Relaxed structures: Im-3m K(110) on Cmc21 Zn2PN3(100)

4 cells of K(110) on 3 of Zn2PN3(100), with [001] along [010]; the film is strained by +2.5% and −1.6% in the plane and −1.1% along its normal. The learned potential PET-MAD placed the film on the substrate, for up to three pairs of terminations. DFT then relaxed up to 6 Å on each side of the interface, with the rest of the substrate held and the rest of the film rigid, and the same atoms of each slab alone.

The interface (K16N72P24Zn48), relaxed in r2SCAN+rVV10:
160
Lattice="0 5.4378 0 -14.7597 0 0 0 0 44.8" pbc="T T F"
N -12.772 1.644 7.243
N -7.852 1.644 7.243
N -2.932 1.644 7.243
N -10.313 3.795 7.244
N -5.393 3.795 7.244
N -0.473 3.795 7.244
Zn -14.667 1.952 7.33
Zn -9.748 1.952 7.33
Zn -4.828 1.952 7.33
Zn -12.206 3.486 7.332
Zn -7.286 3.486 7.332
Zn -2.366 3.486 7.332
N -10.65 0.652 8.613
N -5.73 0.652 8.613
N -0.811 0.652 8.613
P -12.366 0.882 8.594
P -7.446 0.882 8.594
P -2.526 0.882 8.594
P -9.906 4.558 8.594
P -4.986 4.558 8.594
P -0.066 4.558 8.594
N -13.11 4.788 8.614
N -8.19 4.788 8.614
N -3.27 4.788 8.614
N -12.762 1.648 9.972
N -7.843 1.648 9.972
N -2.923 1.648 9.972
N -10.303 3.79 9.971
N -5.383 3.79 9.971
N -0.463 3.79 9.971
Zn -14.755 1.855 10.195
Zn -9.835 1.855 10.195
Zn -4.915 1.855 10.195
Zn -12.294 3.583 10.195
Zn -7.375 3.583 10.195
Zn -2.455 3.583 10.195
Zn -12.303 0.866 11.745
Zn -7.383 0.866 11.745
Zn -2.463 0.866 11.745
Zn -9.845 4.571 11.745
Zn -4.925 4.571 11.745
Zn -0.005 4.571 11.745
N -10.309 1.066 11.949
N -5.39 1.066 11.949
N -0.47 1.066 11.949
N -12.77 4.371 11.949
N -7.85 4.371 11.949
N -2.93 4.371 11.949
P -9.902 1.851 13.293
P -4.982 1.851 13.293
P -0.062 1.851 13.293
N -13.121 2.075 13.293
N -8.201 2.075 13.293
N -3.281 2.075 13.293
N -10.661 3.363 13.293
N -5.741 3.363 13.293
N -0.821 3.363 13.293
P -12.362 3.587 13.293
P -7.442 3.587 13.293
P -2.522 3.587 13.293
N -10.309 1.066 14.636
N -5.39 1.066 14.636
N -0.47 1.066 14.636
N -12.77 4.371 14.636
N -7.85 4.371 14.636
N -2.93 4.371 14.636
Zn -12.3 0.866 14.826
Zn -7.38 0.866 14.826
Zn -2.46 0.866 14.826
Zn -9.84 4.572 14.826
Zn -4.92 4.572 14.826
Zn -0.001 4.572 14.826
Zn -9.84 1.853 16.413
Zn -4.92 1.853 16.413
Zn -0.001 1.853 16.413
Zn -12.3 3.584 16.413
Zn -7.38 3.584 16.413
Zn -2.46 3.584 16.413
N -12.77 1.653 16.603
N -7.85 1.653 16.603
N -2.93 1.653 16.603
N -10.309 3.785 16.603
N -5.39 3.785 16.603
N -0.47 3.785 16.603
N -10.661 0.644 17.947
N -5.741 0.644 17.947
N -0.821 0.644 17.947
P -12.362 0.868 17.947
P -7.442 0.868 17.947
P -2.522 0.868 17.947
P -9.902 4.57 17.947
P -4.982 4.57 17.947
P -0.062 4.57 17.947
N -13.121 4.794 17.947
N -8.201 4.794 17.947
N -3.281 4.794 17.947
N -2.927 1.649 19.302
N -12.784 1.658 19.286
N -7.853 1.662 19.29
N -10.332 3.78 19.285
N -5.374 3.785 19.302
N -0.479 3.765 19.277
Zn -4.917 1.845 19.539
Zn -0.029 1.836 19.489
Zn -9.834 1.86 19.481
Zn -12.32 3.581 19.48
Zn -7.351 3.589 19.48
Zn -2.482 3.59 19.524
Zn -12.314 0.854 21.016
Zn -7.35 0.856 21.029
Zn -0.017 4.533 21.029
Zn -9.853 4.599 21.004
Zn -2.48 0.866 21.099
Zn -4.889 4.562 21.128
N -7.894 4.378 21.225
N -5.385 1.029 21.331
N -0.461 1.014 21.253
N -10.331 1.093 21.264
N -12.769 4.36 21.27
N -2.915 4.371 21.309
N -0.786 3.31 22.527
N -5.784 3.353 22.473
P -0.068 1.805 22.609
P -9.913 1.877 22.62
N -13.104 2.038 22.579
N -8.22 2.08 22.599
N -3.279 2.074 22.63
N -10.668 3.394 22.63
P -12.391 3.57 22.63
P -7.417 3.593 22.567
P -4.988 1.892 22.661
P -2.513 3.601 22.69
Zn -12.251 0.695 23.831
Zn -7.225 0.777 23.849
Zn -9.68 4.77 23.76
N -7.83 4.377 23.934
Zn -0.035 4.591 23.877
N -10.353 1.12 23.99
N -0.428 1.072 23.994
N -12.823 4.293 24.014
Zn -2.423 0.814 24.124
N -5.406 1.279 24.099
N -2.704 4.312 24.085
K -5.444 4.019 25.109
Zn -4.223 1.28 25.735
K -10.965 3.039 26
K -14.486 1.195 26.586
K -2.417 3.852 26.644
K -7.433 3.187 29.426
K -3.891 0.799 29.589
K -11.146 0.442 29.901
K -0.025 3.378 30.298
K -7.518 0.551 33.624
K -0.138 0.551 33.624
K -11.208 3.27 33.624
K -3.829 3.27 33.624
K -11.207 0.55 37.329
K -3.827 0.55 37.329
K -7.517 3.269 37.329
K -0.137 3.269 37.329

The strained slab of Im-3m K(110) alone (K16), relaxed in r2SCAN+rVV10:
16
Lattice="0 5.4378 0 -14.7597 0 0 0 0 25.6" pbc="T T F"
K -10.683 2.598 7.276
K -3.331 2.604 7.267
K -14.372 5.318 7.269
K -7.02 5.321 7.259
K -7.249 2.604 10.948
K -14.62 2.604 10.951
K -10.937 5.324 10.963
K -3.554 5.324 10.956
K -10.919 2.603 14.636
K -3.539 2.603 14.636
K -14.609 5.322 14.636
K -7.229 5.322 14.636
K -14.608 2.602 18.341
K -7.228 2.602 18.341
K -10.918 5.32 18.341
K -3.538 5.32 18.341
